Relaxed structures from a DFT study of these cases:
- a 2-atom Ti cluster on Ta(110)
- a single Ti adatom on Ta(110)
- a 3-atom Ti cluster on Ta(110)
- a 4-atom Ti cluster on Ta(110)
- a 5-atom Ti cluster on Ta(110)
- a 6-atom Ti cluster on Ta(110)

They can include metastable forms and reference structures, such as a clean host or a free molecule. Learned potentials proposed many of the starting structures, and made any amorphous part.

A slab (Ta96Ti, net moment 2 μB), relaxed in r2SCAN+rVV10 with the first 48 atoms held:
97
Lattice="11.4114 -8.0691 0 7.6076 10.7588 0 0 0 25.5" pbc="T T F"
Ta 7.608 -5.379 2
Ta 10.46 -5.379 2
Ta 3.804 -2.69 2
Ta 6.657 -2.69 2
Ta 9.51 -2.69 2
Ta 12.362 -2.69 2
Ta 0 0 2
Ta 2.853 0 2
Ta 5.706 0 2
Ta 8.559 0 2
Ta 11.411 0 2
Ta 14.264 0 2
Ta 1.902 2.69 2
Ta 4.755 2.69 2
Ta 7.608 2.69 2
Ta 10.46 2.69 2
Ta 13.313 2.69 2
Ta 16.166 2.69 2
Ta 3.804 5.379 2
Ta 6.657 5.379 2
Ta 9.51 5.379 2
Ta 12.362 5.379 2
Ta 5.706 8.069 2
Ta 8.559 8.069 2
Ta 9.51 -6.724 4.329
Ta 5.706 -4.035 4.329
Ta 8.559 -4.035 4.329
Ta 11.411 -4.035 4.329
Ta 1.902 -1.345 4.329
Ta 4.755 -1.345 4.329
Ta 7.608 -1.345 4.329
Ta 10.46 -1.345 4.329
Ta 13.313 -1.345 4.329
Ta 0.951 1.345 4.329
Ta 3.804 1.345 4.329
Ta 6.657 1.345 4.329
Ta 9.51 1.345 4.329
Ta 12.362 1.345 4.329
Ta 15.215 1.345 4.329
Ta 2.853 4.035 4.329
Ta 5.706 4.035 4.329
Ta 8.559 4.035 4.329
Ta 11.411 4.035 4.329
Ta 14.264 4.035 4.329
Ta 4.755 6.724 4.329
Ta 7.608 6.724 4.329
Ta 10.46 6.724 4.329
Ta 6.657 9.414 4.329
Ta 6.658 -2.689 6.642
Ta 8.558 -0.001 6.642
Ta 11.413 0.002 6.643
Ta 14.264 -0.001 6.643
Ta 1.902 2.69 6.607
Ta 7.609 2.691 6.643
Ta 10.46 2.689 6.639
Ta 13.316 2.688 6.636
Ta 16.167 2.69 6.643
Ta 3.817 5.398 6.623
Ta 6.656 5.379 6.643
Ta 9.507 5.381 6.637
Ta 12.363 5.38 6.64
Ta 15.214 5.378 6.643
Ta 5.706 8.069 6.638
Ta 8.559 8.07 6.643
Ta 11.41 8.067 6.643
Ta 7.595 10.741 6.623
Ta 10.453 -5.375 6.652
Ta 9.507 -2.688 6.662
Ta 12.356 -2.684 6.652
Ta 2.859 -0.006 6.651
Ta 5.708 -0.002 6.662
Ta 4.762 2.686 6.651
Ta 0.924 1.307 8.823
Ta 2.88 4.073 8.822
Ta 9.489 -6.702 8.9
Ta 8.524 -4.034 8.893
Ta 11.409 -4.033 8.925
Ta 1.931 -1.355 8.9
Ta 4.768 -1.378 8.894
Ta 7.608 -1.345 8.876
Ta 10.448 -1.313 8.894
Ta 13.285 -1.333 8.9
Ta 3.807 1.343 8.925
Ta 6.692 1.344 8.894
Ta 12.377 1.342 8.875
Ta 15.227 1.337 8.874
Ta 9.516 1.353 8.867
Ta 5.726 4.011 8.9
Ta 8.551 4.047 8.876
Ta 11.412 4.035 8.872
Ta 14.272 4.022 8.875
Ta 4.757 6.727 8.89
Ta 7.596 6.732 8.874
Ta 10.446 6.728 8.875
Ta 13.308 6.716 8.867
Ta 6.655 9.411 8.89
Ti 1.907 2.688 10.848

A slab (Ta96Ti, net moment 1 μB), relaxed in RPBE with the first 48 atoms held:
97
Lattice="11.5673 -8.1793 0 7.7115 10.9058 0 0 0 25.8483" pbc="T T F"
Ta 7.712 -5.453 2.027
Ta 10.603 -5.452 2.027
Ta 3.856 -2.727 2.027
Ta 6.748 -2.727 2.027
Ta 9.64 -2.727 2.027
Ta 12.531 -2.727 2.027
Ta 0 0 2.027
Ta 2.892 0 2.027
Ta 5.784 0 2.027
Ta 8.676 0 2.027
Ta 11.567 0 2.027
Ta 14.459 0 2.027
Ta 1.928 2.727 2.027
Ta 4.82 2.727 2.027
Ta 7.712 2.727 2.027
Ta 10.603 2.727 2.027
Ta 13.495 2.727 2.027
Ta 16.387 2.727 2.027
Ta 3.856 5.452 2.027
Ta 6.748 5.452 2.027
Ta 9.64 5.452 2.027
Ta 12.531 5.452 2.027
Ta 5.784 8.179 2.027
Ta 8.676 8.179 2.027
Ta 9.64 -6.816 4.388
Ta 5.784 -4.09 4.388
Ta 8.676 -4.09 4.388
Ta 11.567 -4.09 4.388
Ta 1.928 -1.363 4.388
Ta 4.82 -1.363 4.388
Ta 7.712 -1.363 4.388
Ta 10.603 -1.363 4.388
Ta 13.495 -1.363 4.388
Ta 0.964 1.363 4.388
Ta 3.856 1.363 4.388
Ta 6.748 1.363 4.388
Ta 9.64 1.363 4.388
Ta 12.531 1.363 4.388
Ta 15.423 1.363 4.388
Ta 2.892 4.09 4.388
Ta 5.784 4.09 4.388
Ta 8.676 4.09 4.388
Ta 11.567 4.09 4.388
Ta 14.459 4.09 4.388
Ta 4.82 6.816 4.388
Ta 7.712 6.816 4.388
Ta 10.603 6.816 4.388
Ta 6.748 9.542 4.388
Ta 10.595 -5.446 6.746
Ta 6.749 -2.725 6.736
Ta 12.522 -2.721 6.746
Ta 2.902 -0.005 6.746
Ta 8.674 -0.002 6.736
Ta 11.568 0.002 6.736
Ta 14.458 -0.002 6.737
Ta 1.928 2.726 6.69
Ta 4.828 2.719 6.746
Ta 7.714 2.728 6.736
Ta 10.603 2.726 6.733
Ta 13.498 2.725 6.729
Ta 16.388 2.728 6.737
Ta 3.864 5.464 6.719
Ta 6.746 5.451 6.737
Ta 9.637 5.455 6.729
Ta 12.531 5.453 6.733
Ta 15.421 5.451 6.736
Ta 5.784 8.179 6.732
Ta 8.677 8.181 6.737
Ta 11.566 8.177 6.736
Ta 7.704 10.895 6.719
Ta 9.638 -2.725 6.756
Ta 5.786 -0.001 6.756
Ta 0.933 1.32 8.943
Ta 2.923 4.133 8.943
Ta 9.613 -6.791 9.014
Ta 8.641 -4.088 9.004
Ta 11.577 -4.096 9.041
Ta 1.961 -1.379 9.014
Ta 4.833 -1.395 9.004
Ta 7.712 -1.363 8.995
Ta 10.59 -1.332 9.004
Ta 13.462 -1.347 9.014
Ta 3.847 1.37 9.041
Ta 6.782 1.361 9.004
Ta 9.646 1.372 8.981
Ta 12.545 1.361 8.988
Ta 15.434 1.355 8.987
Ta 5.81 4.064 9.014
Ta 8.669 4.102 8.988
Ta 11.567 4.09 8.988
Ta 14.465 4.077 8.988
Ta 4.821 6.818 9.001
Ta 7.701 6.824 8.987
Ta 10.59 6.818 8.988
Ta 13.489 6.808 8.981
Ta 6.746 9.54 9.002
Ti 1.929 2.726 10.932

A slab (Ta96Ti, net moment 0.2 μB), relaxed in PBEsol with the first 48 atoms held:
97
Lattice="11.3674 -8.038 0 7.5783 10.7173 0 0 0 25.4016" pbc="T T F"
Ta 7.579 -5.358 1.992
Ta 10.42 -5.358 1.992
Ta 3.789 -2.68 1.992
Ta 6.631 -2.68 1.992
Ta 9.473 -2.68 1.992
Ta 12.314 -2.68 1.992
Ta 0 0 1.992
Ta 2.842 0 1.992
Ta 5.684 0 1.992
Ta 8.526 0 1.992
Ta 11.367 0 1.992
Ta 14.209 0 1.992
Ta 1.895 2.68 1.992
Ta 4.737 2.68 1.992
Ta 7.579 2.68 1.992
Ta 10.42 2.68 1.992
Ta 13.262 2.68 1.992
Ta 16.104 2.68 1.992
Ta 3.789 5.358 1.992
Ta 6.631 5.358 1.992
Ta 9.473 5.358 1.992
Ta 12.314 5.358 1.992
Ta 5.684 8.038 1.992
Ta 8.526 8.038 1.992
Ta 9.473 -6.698 4.312
Ta 5.684 -4.019 4.312
Ta 8.526 -4.019 4.312
Ta 11.367 -4.019 4.312
Ta 1.895 -1.34 4.312
Ta 4.737 -1.34 4.312
Ta 7.579 -1.34 4.312
Ta 10.42 -1.34 4.312
Ta 13.262 -1.34 4.312
Ta 0.947 1.34 4.312
Ta 3.789 1.34 4.312
Ta 6.631 1.34 4.312
Ta 9.473 1.34 4.312
Ta 12.314 1.34 4.312
Ta 15.156 1.34 4.312
Ta 2.842 4.019 4.312
Ta 5.684 4.019 4.312
Ta 8.526 4.019 4.312
Ta 11.367 4.019 4.312
Ta 14.209 4.019 4.312
Ta 4.737 6.698 4.312
Ta 7.579 6.698 4.312
Ta 10.42 6.698 4.312
Ta 6.631 9.378 4.312
Ta 10.41 -5.348 6.626
Ta 6.633 -2.677 6.616
Ta 9.472 -2.679 6.641
Ta 12.301 -2.673 6.626
Ta 2.856 -0.006 6.626
Ta 5.685 -0.001 6.641
Ta 8.524 -0.003 6.616
Ta 11.368 0.004 6.617
Ta 14.207 -0.003 6.619
Ta 1.895 2.679 6.567
Ta 4.747 2.668 6.626
Ta 7.582 2.681 6.617
Ta 10.42 2.679 6.615
Ta 13.264 2.678 6.61
Ta 16.107 2.682 6.619
Ta 3.793 5.364 6.608
Ta 6.628 5.356 6.619
Ta 9.471 5.36 6.61
Ta 12.315 5.36 6.615
Ta 15.153 5.357 6.617
Ta 5.684 8.038 6.612
Ta 8.527 8.042 6.619
Ta 11.367 8.034 6.617
Ta 7.575 10.712 6.608
Ta 7.578 -1.34 8.846
Ta 0.916 1.296 8.785
Ta 9.476 1.345 8.832
Ta 12.328 1.339 8.839
Ta 15.168 1.332 8.835
Ta 8.52 4.031 8.839
Ta 11.368 4.019 8.838
Ta 14.214 4.007 8.839
Ta 2.873 4.063 8.785
Ta 7.567 6.707 8.835
Ta 10.407 6.699 8.839
Ta 13.259 6.693 8.832
Ta 9.443 -6.67 8.864
Ta 8.486 -4.018 8.856
Ta 11.368 -4.02 8.885
Ta 1.931 -1.358 8.864
Ta 4.751 -1.376 8.856
Ta 10.406 -1.303 8.856
Ta 13.225 -1.321 8.864
Ta 3.789 1.34 8.885
Ta 6.671 1.338 8.856
Ta 5.713 3.99 8.864
Ta 4.741 6.704 8.852
Ta 6.627 9.372 8.852
Ti 1.895 2.679 10.694

A slab (Ta96Ti2), relaxed in r2SCAN+rVV10 with the first 48 atoms held:
98
Lattice="11.4114 -8.0691 0 7.6076 10.7588 0 0 0 25.5" pbc="T T F"
Ta 7.608 -5.379 2
Ta 10.46 -5.379 2
Ta 3.804 -2.69 2
Ta 6.657 -2.69 2
Ta 9.51 -2.69 2
Ta 12.362 -2.69 2
Ta 0 0 2
Ta 2.853 0 2
Ta 5.706 0 2
Ta 8.559 0 2
Ta 11.411 0 2
Ta 14.264 0 2
Ta 1.902 2.69 2
Ta 4.755 2.69 2
Ta 7.608 2.69 2
Ta 10.46 2.69 2
Ta 13.313 2.69 2
Ta 16.166 2.69 2
Ta 3.804 5.379 2
Ta 6.657 5.379 2
Ta 9.51 5.379 2
Ta 12.362 5.379 2
Ta 5.706 8.069 2
Ta 8.559 8.069 2
Ta 9.51 -6.724 4.329
Ta 5.706 -4.035 4.329
Ta 8.559 -4.035 4.329
Ta 11.411 -4.035 4.329
Ta 1.902 -1.345 4.329
Ta 4.755 -1.345 4.329
Ta 7.608 -1.345 4.329
Ta 10.46 -1.345 4.329
Ta 13.313 -1.345 4.329
Ta 0.951 1.345 4.329
Ta 3.804 1.345 4.329
Ta 6.657 1.345 4.329
Ta 9.51 1.345 4.329
Ta 12.362 1.345 4.329
Ta 15.215 1.345 4.329
Ta 2.853 4.035 4.329
Ta 5.706 4.035 4.329
Ta 8.559 4.035 4.329
Ta 11.411 4.035 4.329
Ta 14.264 4.035 4.329
Ta 4.755 6.724 4.329
Ta 7.608 6.724 4.329
Ta 10.46 6.724 4.329
Ta 6.657 9.414 4.329
Ta 10.467 -5.366 6.622
Ta 3.805 -2.688 6.646
Ta 12.356 -2.671 6.646
Ta 15.227 -2.666 6.611
Ta 8.558 -0.002 6.646
Ta 11.41 0.003 6.645
Ta 14.26 0.001 6.64
Ta 1.896 2.677 6.621
Ta 4.762 2.688 6.649
Ta 7.611 2.689 6.644
Ta 10.462 2.688 6.634
Ta 13.316 2.691 6.641
Ta 16.155 2.666 6.611
Ta 6.655 5.378 6.641
Ta 9.508 5.381 6.634
Ta 12.359 5.381 6.644
Ta 15.208 5.382 6.649
Ta 5.71 8.069 6.64
Ta 8.56 8.066 6.646
Ta 7.614 10.74 6.646
Ta 6.661 -2.688 6.663
Ta 9.505 -2.683 6.669
Ta 2.857 -0.007 6.669
Ta 5.702 -0.002 6.663
Ta 17.065 3.988 8.798
Ta 2.905 4.081 8.798
Ta 8.541 -4.048 8.926
Ta 4.77 -1.369 8.903
Ta 7.593 -1.321 8.903
Ta 10.426 -1.307 8.915
Ta 13.278 -1.311 8.917
Ta 16.164 -1.337 8.889
Ta 6.692 1.343 8.894
Ta 12.384 1.345 8.883
Ta 15.217 1.337 8.889
Ta 3.822 1.358 8.926
Ta 9.525 1.352 8.869
Ta 5.736 4.009 8.91
Ta 8.554 4.05 8.881
Ta 11.416 4.019 8.881
Ta 14.234 4.06 8.91
Ta 7.586 6.725 8.883
Ta 10.445 6.718 8.869
Ta 13.278 6.726 8.894
Ta 6.692 9.38 8.917
Ta 9.545 9.377 8.915
Ta 12.333 -6.761 8.962
Ta 11.441 -3.998 8.963
Ti 10.373 -5.522 10.871
Ti 13.403 -5.239 10.87

A slab (Ta96Ti2), relaxed in r2SCAN+rVV10 with the first 48 atoms held:
98
Lattice="11.4114 -8.0691 0 7.6076 10.7588 0 0 0 25.5" pbc="T T F"
Ta 7.608 -5.379 2
Ta 10.46 -5.379 2
Ta 3.804 -2.69 2
Ta 6.657 -2.69 2
Ta 9.51 -2.69 2
Ta 12.362 -2.69 2
Ta 0 0 2
Ta 2.853 0 2
Ta 5.706 0 2
Ta 8.559 0 2
Ta 11.411 0 2
Ta 14.264 0 2
Ta 1.902 2.69 2
Ta 4.755 2.69 2
Ta 7.608 2.69 2
Ta 10.46 2.69 2
Ta 13.313 2.69 2
Ta 16.166 2.69 2
Ta 3.804 5.379 2
Ta 6.657 5.379 2
Ta 9.51 5.379 2
Ta 12.362 5.379 2
Ta 5.706 8.069 2
Ta 8.559 8.069 2
Ta 9.51 -6.724 4.329
Ta 5.706 -4.035 4.329
Ta 8.559 -4.035 4.329
Ta 11.411 -4.035 4.329
Ta 1.902 -1.345 4.329
Ta 4.755 -1.345 4.329
Ta 7.608 -1.345 4.329
Ta 10.46 -1.345 4.329
Ta 13.313 -1.345 4.329
Ta 0.951 1.345 4.329
Ta 3.804 1.345 4.329
Ta 6.657 1.345 4.329
Ta 9.51 1.345 4.329
Ta 12.362 1.345 4.329
Ta 15.215 1.345 4.329
Ta 2.853 4.035 4.329
Ta 5.706 4.035 4.329
Ta 8.559 4.035 4.329
Ta 11.411 4.035 4.329
Ta 14.264 4.035 4.329
Ta 4.755 6.724 4.329
Ta 7.608 6.724 4.329
Ta 10.46 6.724 4.329
Ta 6.657 9.414 4.329
Ta 10.464 -5.375 6.601
Ta 3.804 -2.69 6.647
Ta 12.376 -2.671 6.617
Ta 5.704 -0.003 6.641
Ta 8.561 0.002 6.639
Ta 11.41 0.001 6.647
Ta 14.251 -0.019 6.617
Ta 4.756 2.693 6.639
Ta 7.608 2.69 6.637
Ta 10.459 2.687 6.639
Ta 16.163 2.685 6.601
Ta 3.805 5.379 6.647
Ta 6.654 5.377 6.639
Ta 9.512 5.383 6.641
Ta 7.593 -5.369 6.657
Ta 6.658 -2.687 6.663
Ta 9.501 -2.685 6.654
Ta 0.015 -0.011 6.657
Ta 2.855 0.002 6.663
Ta 1.909 2.683 6.654
Ta 13.306 2.696 6.654
Ta 12.36 5.377 6.663
Ta 5.714 8.064 6.654
Ta 8.557 8.066 6.663
Ta 9.509 -6.724 8.841
Ta 11.435 -4.002 8.816
Ta 15.192 1.312 8.816
Ta 5.654 -3.998 8.909
Ta 8.532 -4.011 8.944
Ta 1.954 -1.381 8.909
Ta 4.761 -1.337 8.885
Ta 7.606 -1.311 8.896
Ta 10.438 -1.336 8.906
Ta 13.313 -1.345 8.897
Ta 0.982 1.328 8.944
Ta 9.529 1.331 8.884
Ta 3.836 1.354 8.896
Ta 6.663 1.354 8.871
Ta 12.347 1.363 8.906
Ta 2.868 4.017 8.906
Ta 5.686 4.049 8.884
Ta 8.552 4.026 8.871
Ta 11.379 4.025 8.896
Ta 14.234 4.052 8.944
Ta 4.777 6.716 8.906
Ta 7.61 6.691 8.896
Ta 10.455 6.716 8.885
Ta 6.683 9.391 8.944
Ti 10.469 -5.367 10.859
Ti 16.158 2.676 10.859

A slab (Ta96Ti2), relaxed in RPBE with the first 48 atoms held:
98
Lattice="11.5673 -8.1793 0 7.7115 10.9058 0 0 0 25.8483" pbc="T T F"
Ta 7.712 -5.453 2.027
Ta 10.603 -5.452 2.027
Ta 3.856 -2.727 2.027
Ta 6.748 -2.727 2.027
Ta 9.64 -2.727 2.027
Ta 12.531 -2.727 2.027
Ta 0 0 2.027
Ta 2.892 0 2.027
Ta 5.784 0 2.027
Ta 8.676 0 2.027
Ta 11.567 0 2.027
Ta 14.459 0 2.027
Ta 1.928 2.727 2.027
Ta 4.82 2.727 2.027
Ta 7.712 2.727 2.027
Ta 10.603 2.727 2.027
Ta 13.495 2.727 2.027
Ta 16.387 2.727 2.027
Ta 3.856 5.452 2.027
Ta 6.748 5.452 2.027
Ta 9.64 5.452 2.027
Ta 12.531 5.452 2.027
Ta 5.784 8.179 2.027
Ta 8.676 8.179 2.027
Ta 9.64 -6.816 4.388
Ta 5.784 -4.09 4.388
Ta 8.676 -4.09 4.388
Ta 11.567 -4.09 4.388
Ta 1.928 -1.363 4.388
Ta 4.82 -1.363 4.388
Ta 7.712 -1.363 4.388
Ta 10.603 -1.363 4.388
Ta 13.495 -1.363 4.388
Ta 0.964 1.363 4.388
Ta 3.856 1.363 4.388
Ta 6.748 1.363 4.388
Ta 9.64 1.363 4.388
Ta 12.531 1.363 4.388
Ta 15.423 1.363 4.388
Ta 2.892 4.09 4.388
Ta 5.784 4.09 4.388
Ta 8.676 4.09 4.388
Ta 11.567 4.09 4.388
Ta 14.459 4.09 4.388
Ta 4.82 6.816 4.388
Ta 7.712 6.816 4.388
Ta 10.603 6.816 4.388
Ta 6.748 9.542 4.388
Ta 7.706 -5.446 6.741
Ta 10.608 -5.441 6.703
Ta 3.857 -2.722 6.74
Ta 12.522 -2.708 6.734
Ta 15.428 -2.71 6.71
Ta 8.674 -0.004 6.74
Ta 11.567 0.005 6.738
Ta 14.454 0 6.733
Ta 1.924 2.715 6.702
Ta 4.825 2.72 6.741
Ta 7.714 2.724 6.736
Ta 10.605 2.726 6.725
Ta 13.499 2.73 6.732
Ta 16.382 2.71 6.709
Ta 6.744 5.45 6.732
Ta 9.638 5.453 6.725
Ta 12.529 5.455 6.736
Ta 5.788 8.179 6.732
Ta 8.676 8.174 6.738
Ta 7.721 10.887 6.734
Ta 6.754 -2.727 6.752
Ta 9.634 -2.723 6.767
Ta 2.898 -0.004 6.768
Ta 5.778 0 6.752
Ta 17.308 4.044 8.931
Ta 2.935 4.135 8.931
Ta 8.67 -4.122 9.043
Ta 4.833 -1.369 9.013
Ta 7.698 -1.358 9.013
Ta 16.385 -1.355 8.995
Ta 10.571 -1.31 9.021
Ta 13.46 -1.335 9.029
Ta 3.862 1.397 9.043
Ta 6.772 1.355 9.002
Ta 9.651 1.374 8.977
Ta 12.554 1.368 8.993
Ta 15.425 1.355 8.994
Ta 5.818 4.065 9.015
Ta 8.671 4.101 8.992
Ta 11.571 4.078 8.991
Ta 14.425 4.114 9.015
Ta 7.689 6.811 8.993
Ta 10.592 6.805 8.977
Ta 13.472 6.824 9.002
Ta 6.783 9.514 9.029
Ta 9.672 9.489 9.021
Ta 12.492 -6.867 9.077
Ta 11.607 -4.039 9.077
Ti 10.677 -5.689 10.992
Ti 13.422 -5.215 10.992

A slab (Ta96Ti2), relaxed in PBEsol with the first 48 atoms held:
98
Lattice="11.3674 -8.038 0 7.5783 10.7173 0 0 0 25.4016" pbc="T T F"
Ta 7.579 -5.358 1.992
Ta 10.42 -5.358 1.992
Ta 3.789 -2.68 1.992
Ta 6.631 -2.68 1.992
Ta 9.473 -2.68 1.992
Ta 12.314 -2.68 1.992
Ta 0 0 1.992
Ta 2.842 0 1.992
Ta 5.684 0 1.992
Ta 8.526 0 1.992
Ta 11.367 0 1.992
Ta 14.209 0 1.992
Ta 1.895 2.68 1.992
Ta 4.737 2.68 1.992
Ta 7.579 2.68 1.992
Ta 10.42 2.68 1.992
Ta 13.262 2.68 1.992
Ta 16.104 2.68 1.992
Ta 3.789 5.358 1.992
Ta 6.631 5.358 1.992
Ta 9.473 5.358 1.992
Ta 12.314 5.358 1.992
Ta 5.684 8.038 1.992
Ta 8.526 8.038 1.992
Ta 9.473 -6.698 4.312
Ta 5.684 -4.019 4.312
Ta 8.526 -4.019 4.312
Ta 11.367 -4.019 4.312
Ta 1.895 -1.34 4.312
Ta 4.737 -1.34 4.312
Ta 7.579 -1.34 4.312
Ta 10.42 -1.34 4.312
Ta 13.262 -1.34 4.312
Ta 0.947 1.34 4.312
Ta 3.789 1.34 4.312
Ta 6.631 1.34 4.312
Ta 9.473 1.34 4.312
Ta 12.314 1.34 4.312
Ta 15.156 1.34 4.312
Ta 2.842 4.019 4.312
Ta 5.684 4.019 4.312
Ta 8.526 4.019 4.312
Ta 11.367 4.019 4.312
Ta 14.209 4.019 4.312
Ta 4.737 6.698 4.312
Ta 7.579 6.698 4.312
Ta 10.42 6.698 4.312
Ta 6.631 9.378 4.312
Ta 7.571 -5.349 6.622
Ta 10.425 -5.347 6.585
Ta 3.792 -2.676 6.619
Ta 6.639 -2.678 6.637
Ta 9.465 -2.676 6.65
Ta 12.3 -2.66 6.615
Ta 15.159 -2.666 6.594
Ta 2.85 -0.004 6.65
Ta 5.676 -0.001 6.637
Ta 8.523 -0.003 6.619
Ta 11.365 0.005 6.618
Ta 14.204 0 6.612
Ta 1.89 2.668 6.585
Ta 4.744 2.669 6.622
Ta 7.581 2.677 6.617
Ta 10.421 2.679 6.608
Ta 13.266 2.684 6.614
Ta 16.101 2.666 6.594
Ta 6.627 5.354 6.614
Ta 9.472 5.36 6.608
Ta 12.312 5.361 6.617
Ta 5.689 8.038 6.612
Ta 8.528 8.033 6.618
Ta 7.593 10.698 6.615
Ta 16.106 -1.327 8.843
Ta 9.481 1.348 8.83
Ta 12.333 1.343 8.842
Ta 15.154 1.328 8.843
Ta 8.521 4.031 8.843
Ta 11.372 4.007 8.843
Ta 17.001 3.97 8.773
Ta 2.891 4.068 8.773
Ta 7.56 6.695 8.843
Ta 10.412 6.69 8.83
Ta 8.52 -4.046 8.896
Ta 11.4 -3.965 8.905
Ta 4.747 -1.353 8.865
Ta 7.567 -1.326 8.865
Ta 10.384 -1.284 8.869
Ta 13.228 -1.302 8.878
Ta 0.915 1.286 8.905
Ta 6.655 1.333 8.853
Ta 3.795 1.367 8.895
Ta 5.72 3.992 8.866
Ta 14.173 4.046 8.866
Ta 13.238 6.705 8.852
Ta 6.665 9.34 8.878
Ta 9.509 9.322 8.869
Ti 10.477 -5.583 10.765
Ti 13.205 -5.135 10.764

A slab (Ta96Ti3, net moment 1.9 μB), relaxed in r2SCAN+rVV10 with the first 48 atoms held:
99
Lattice="11.4114 -8.0691 0 7.6076 10.7588 0 0 0 25.5" pbc="T T F"
Ta 7.608 -5.379 2
Ta 10.46 -5.379 2
Ta 3.804 -2.69 2
Ta 6.657 -2.69 2
Ta 9.51 -2.69 2
Ta 12.362 -2.69 2
Ta 0 0 2
Ta 2.853 0 2
Ta 5.706 0 2
Ta 8.559 0 2
Ta 11.411 0 2
Ta 14.264 0 2
Ta 1.902 2.69 2
Ta 4.755 2.69 2
Ta 7.608 2.69 2
Ta 10.46 2.69 2
Ta 13.313 2.69 2
Ta 16.166 2.69 2
Ta 3.804 5.379 2
Ta 6.657 5.379 2
Ta 9.51 5.379 2
Ta 12.362 5.379 2
Ta 5.706 8.069 2
Ta 8.559 8.069 2
Ta 9.51 -6.724 4.329
Ta 5.706 -4.035 4.329
Ta 8.559 -4.035 4.329
Ta 11.411 -4.035 4.329
Ta 1.902 -1.345 4.329
Ta 4.755 -1.345 4.329
Ta 7.608 -1.345 4.329
Ta 10.46 -1.345 4.329
Ta 13.313 -1.345 4.329
Ta 0.951 1.345 4.329
Ta 3.804 1.345 4.329
Ta 6.657 1.345 4.329
Ta 9.51 1.345 4.329
Ta 12.362 1.345 4.329
Ta 15.215 1.345 4.329
Ta 2.853 4.035 4.329
Ta 5.706 4.035 4.329
Ta 8.559 4.035 4.329
Ta 11.411 4.035 4.329
Ta 14.264 4.035 4.329
Ta 4.755 6.724 4.329
Ta 7.608 6.724 4.329
Ta 10.46 6.724 4.329
Ta 6.657 9.414 4.329
Ta 7.598 -5.373 6.649
Ta 10.452 -5.375 6.612
Ta 3.807 -2.688 6.645
Ta 12.355 -2.684 6.612
Ta 11.402 0.007 6.649
Ta 14.277 0.017 6.614
Ta 1.909 2.685 6.623
Ta 7.607 2.687 6.645
Ta 10.459 2.692 6.636
Ta 13.312 2.69 6.644
Ta 16.154 2.672 6.614
Ta 3.824 5.388 6.633
Ta 6.66 5.377 6.643
Ta 9.509 5.38 6.628
Ta 12.36 5.38 6.636
Ta 5.711 8.065 6.643
Ta 8.562 8.067 6.643
Ta 7.607 10.737 6.633
Ta 6.659 -2.688 6.663
Ta 9.496 -2.68 6.662
Ta 2.853 -0.01 6.662
Ta 5.699 0.005 6.666
Ta 8.558 -0.003 6.663
Ta 4.765 2.693 6.662
Ta 13.314 -1.282 8.826
Ta 17.059 4.014 8.827
Ta 8.533 -4.023 8.928
Ta 11.429 -4.047 8.918
Ta 4.77 -1.371 8.906
Ta 7.567 -1.316 8.924
Ta 10.441 -1.324 8.928
Ta 0.9 1.267 8.926
Ta 3.812 1.339 8.911
Ta 6.687 1.339 8.906
Ta 15.214 1.346 8.884
Ta 9.505 1.376 8.891
Ta 12.337 1.358 8.909
Ta 5.76 4.012 8.923
Ta 11.436 4.018 8.883
Ta 2.91 4.109 8.926
Ta 8.564 4.058 8.87
Ta 14.244 4.054 8.909
Ta 4.79 6.712 8.915
Ta 7.596 6.733 8.891
Ta 10.441 6.712 8.87
Ta 13.282 6.718 8.891
Ta 6.681 9.384 8.915
Ta 9.549 9.371 8.923
Ti 10.514 -5.46 10.916
Ti 12.457 -2.714 10.916
Ti 2.008 2.615 10.898
